Relaxed surfaces of K2S11Sc12Ge3P (C2)

Miller indices refer to the conventional cell with roughly a = 6.5 Å, b = 11.3 Å, c = 16.9 Å, beta = 97.5°. A slab's termination, or an adsorbate's site, needn't be the most stable one. Unless it was free, the lattice is the bulk crystal's, which may come from another functional.

A (001) slab (6 Ge, 4 K, 2 P, 22 S and 24 Sc atoms), relaxed in r2SCAN:
58
Lattice="6.5333 0 0 3.2667 5.6638 0 0 0 49.0275" pbc="T T F"
K 3.266 1.89 8.102
S 7.614 1.898 10.108
S 4.369 3.77 10.111
S 7.609 5.652 10.107
Sc 5.466 1.849 11.431
Sc 8.728 3.812 11.434
Sc 5.4 5.661 11.42
S 3.261 1.89 13.057
S 6.538 3.781 13.056
Ge 3.265 5.657 13.073
Sc 4.359 0.028 14.612
Sc 7.593 1.887 14.627
Sc 4.366 3.76 14.624
Ge 2.173 0.001 16.151
P 5.439 1.893 16.152
S 8.706 3.772 16.151
Sc 6.52 0.027 17.691
Sc 3.285 1.888 17.676
Sc 6.511 3.76 17.679
S 7.617 1.89 19.246
S 4.34 3.781 19.246
Ge 7.613 5.657 19.23
Sc 5.413 1.846 20.874
Sc 8.681 3.813 20.87
Sc 5.481 5.662 20.883
S 0.012 -0.001 22.195
S 3.25 1.901 22.193
S 6.514 3.757 22.192
K 7.612 1.887 24.514
K 4.345 3.775 24.514
S 2.146 -0.001 26.833
S 5.441 1.901 26.834
S 2.176 3.757 26.836
Sc 9.743 5.662 28.144
Sc 3.278 1.846 28.154
Sc 6.543 3.813 28.158
S 7.607 1.89 29.782
S 4.351 3.781 29.782
Ge 7.611 5.657 29.797
Sc 2.171 0.027 31.337
Sc 2.179 3.76 31.349
Sc 5.406 1.888 31.351
Ge 6.518 0.001 32.876
P 3.252 1.893 32.876
S 6.518 3.772 32.876
Sc 4.332 0.028 34.415
Sc 1.098 1.887 34.401
Sc 4.325 3.76 34.403
S 5.43 1.89 35.971
S 8.686 3.781 35.971
Ge 5.426 5.657 35.954
Sc 3.225 1.849 37.597
Sc 6.496 3.812 37.594
Sc 3.291 5.661 37.607
S 7.61 1.898 38.919
S 4.322 3.77 38.917
S 7.615 5.652 38.921
K 5.425 1.89 40.926

A (001) slab with Ge3PS11Sc12 beyond the crystal's formula (12 Ge, 6 K, 4 P, 44 S and 48 Sc atoms), relaxed in r2SCAN:
114
Lattice="6.5333 0 0 0 11.3276 0 0 0 49.0275" pbc="T T F"
K 6.518 3.773 7.979
S 4.345 0.014 10.11
S 1.089 1.908 10.119
S 4.353 3.766 10.123
S 1.072 5.652 10.117
S 4.367 7.548 10.111
S 1.104 9.421 10.108
Sc 2.209 7.535 11.339
Sc 5.466 9.47 11.323
Sc 2.149 11.304 11.328
Sc 5.446 1.834 11.385
Sc 2.192 3.806 11.405
Sc 5.398 5.688 11.381
S 3.26 1.893 13.066
S 0.006 3.782 13.073
Ge 3.261 5.663 13.077
S 6.529 7.553 13.063
S 3.273 9.445 13.057
Ge 0.004 11.314 13.067
Sc 4.363 0.024 14.575
Sc 1.055 1.877 14.593
Sc 4.364 3.767 14.597
Sc 1.09 5.695 14.582
Sc 4.326 7.551 14.595
Sc 1.102 9.427 14.585
Ge 2.177 -0.001 16.147
P 5.438 1.894 16.147
P 2.174 7.559 16.147
S 5.441 9.435 16.149
S 2.171 3.769 16.153
Ge 5.439 5.666 16.151
Sc 6.524 0.029 17.685
Sc 3.286 1.883 17.667
Sc 6.511 3.763 17.672
Sc 3.255 5.693 17.687
Sc 0.02 7.549 17.669
Sc 3.244 9.427 17.67
S 1.084 1.89 19.244
S 4.339 3.78 19.245
Ge 1.082 5.657 19.229
S 4.351 7.555 19.245
S 1.073 9.445 19.244
Ge 4.35 11.32 19.228
Sc 5.413 1.845 20.873
Sc 2.149 3.813 20.869
Sc 5.483 5.662 20.885
Sc 2.147 7.51 20.874
Sc 5.415 9.477 20.869
Sc 2.217 11.326 20.884
S 0.013 -0.001 22.194
S 3.25 1.901 22.192
S 6.515 3.756 22.191
S 3.279 5.663 22.194
S 6.517 7.566 22.193
S 3.248 9.42 22.191
K 1.079 1.887 24.514
K 4.345 3.774 24.514
K 4.345 7.552 24.514
K 1.079 9.438 24.514
S 2.144 -0.001 26.833
S 5.44 1.901 26.835
S 2.176 3.756 26.836
S 5.411 5.663 26.833
S 2.173 7.566 26.835
S 5.443 9.42 26.837
Sc 3.207 5.662 28.142
Sc 6.473 11.326 28.143
Sc 3.277 1.845 28.154
Sc 0.009 3.813 28.158
Sc 0.01 7.51 28.154
Sc 3.275 9.477 28.159
S 1.074 1.89 29.784
S 4.351 3.78 29.782
Ge 1.076 5.657 29.799
S 4.34 7.555 29.782
S 1.084 9.445 29.784
Ge 4.34 11.32 29.8
Sc 2.167 0.029 31.343
Sc 5.436 5.693 31.34
Sc 5.405 1.883 31.361
Sc 2.18 3.763 31.356
Sc 2.137 7.549 31.359
Sc 5.446 9.427 31.358
Ge 6.514 -0.001 32.881
P 3.252 1.894 32.881
S 6.519 3.769 32.874
Ge 3.251 5.666 32.876
P 6.517 7.559 32.88
S 3.25 9.435 32.879
Sc 1.103 1.877 34.435
Sc 4.326 3.767 34.431
Sc 1.067 5.695 34.445
Sc 4.365 7.551 34.433
Sc 1.056 9.427 34.442
Sc 4.327 0.024 34.453
S 5.43 1.893 35.962
S 2.151 3.782 35.954
Ge 5.429 5.663 35.951
S 2.161 7.553 35.964
S 5.418 9.445 35.971
Ge 2.153 11.314 35.96
Sc 3.245 1.834 37.642
Sc 6.499 3.806 37.622
Sc 3.293 5.688 37.646
Sc 6.481 7.535 37.689
Sc 3.225 9.47 37.705
Sc 0.009 11.304 37.7
S 4.346 0.014 38.918
S 1.069 1.908 38.908
S 4.337 3.766 38.904
S 1.085 5.652 38.911
S 4.323 7.548 38.916
S 1.054 9.421 38.92
K 2.173 3.773 41.048

A (001) slab with K2 beyond the crystal's formula (6 Ge, 6 K, 2 P, 22 S and 24 Sc atoms), relaxed in r2SCAN:
60
Lattice="6.5333 0 0 0 11.3276 0 0 0 32.2937" pbc="T T F"
K 3.248 2.139 8.042
K 6.494 7.243 8.017
K 3.264 9.459 8.03
S 4.332 0.029 10.067
S 1.092 1.904 10.101
S 4.391 3.799 10.139
S 1.095 5.63 10.144
S 4.351 7.554 10.098
S 1.069 9.399 10.064
Sc 2.117 0.008 11.426
Sc 5.484 1.871 11.438
Sc 2.214 3.8 11.47
Sc 5.421 5.656 11.472
Sc 2.188 7.497 11.47
Sc 5.455 9.485 11.454
S 3.266 1.882 13.05
S 3.269 9.45 13.037
S 0.01 3.778 13.065
Ge 3.273 5.66 13.085
S 6.527 7.564 13.052
Ge 6.53 11.322 13.057
Sc 4.359 0.028 14.613
Sc 1.062 1.891 14.63
Sc 4.367 3.754 14.633
Sc 1.096 5.691 14.627
Sc 4.329 7.562 14.633
Sc 1.102 9.423 14.624
Ge 2.173 0.002 16.144
P 5.44 1.893 16.146
P 2.172 7.557 16.148
S 5.44 9.439 16.143
S 2.172 3.776 16.151
Ge 5.439 5.666 16.15
Sc 6.516 0.028 17.667
Sc 3.282 1.898 17.661
Sc 6.51 3.759 17.669
Sc 3.253 5.692 17.681
Sc 0.017 7.555 17.664
Sc 3.245 9.417 17.661
S 1.085 1.9 19.242
Ge 1.082 5.659 19.237
S 4.346 7.546 19.244
S 1.069 9.442 19.229
Ge 4.339 11.324 19.209
S 4.343 3.786 19.257
Sc 5.424 1.833 20.824
Sc 2.157 3.821 20.839
Sc 5.398 9.464 20.824
Sc 2.191 11.32 20.822
Sc 5.495 5.672 20.868
Sc 2.128 7.535 20.856
S 6.517 11.294 22.15
S 3.261 1.89 22.195
S 0.009 3.735 22.23
S 3.28 5.693 22.227
S 6.52 7.567 22.193
S 3.221 9.462 22.155
K 1.118 1.579 24.277
K 4.348 3.795 24.263
K 4.364 7.803 24.251

A (001) slab with K2S10Sc6 beyond the crystal's formula (3 Ge, 4 K, 1 P, 21 S and 18 Sc atoms), relaxed in r2SCAN:
47
Lattice="6.5333 0 0 3.2667 5.6638 0 0 0 42.8373" pbc="T T F"
S 7.613 1.887 8.009
S 4.347 3.776 8.009
Sc 1.858 0 9.447
Sc 5.591 2.158 9.447
Sc 2.325 3.504 9.447
S 3.349 1.73 10.745
S 6.615 3.933 10.745
S 9.609 5.663 10.743
K 7.612 1.887 13.042
K 4.345 3.776 13.042
S 2.145 0 15.369
S 5.441 1.902 15.37
S 2.176 3.756 15.372
Sc 3.278 1.846 16.691
Sc 6.543 3.813 16.695
Sc 9.742 5.663 16.682
S 7.606 1.89 18.321
S 4.35 3.781 18.321
Ge 7.61 5.657 18.336
Sc 2.17 0.028 19.878
Sc 5.405 1.888 19.892
Sc 2.179 3.76 19.89
Ge 6.518 0.001 21.419
P 3.251 1.893 21.419
S 6.518 3.773 21.419
Sc 1.098 1.888 22.945
Sc 4.324 3.76 22.948
Sc 4.332 0.028 22.96
S 5.429 1.89 24.517
S 8.685 3.781 24.516
Ge 5.426 5.657 24.501
Sc 3.225 1.846 26.146
Sc 6.493 3.813 26.142
Sc 3.294 5.663 26.156
S 4.358 0 27.468
S 7.595 1.902 27.467
S 4.326 3.756 27.465
K 5.424 1.887 29.795
K 8.691 3.776 29.795
S 3.154 1.73 32.092
S 6.421 3.933 32.092
S 3.427 5.663 32.094
Sc 4.645 0 33.391
Sc 7.445 2.158 33.39
Sc 4.178 3.504 33.39
S 5.422 1.887 34.829
S 8.689 3.776 34.829
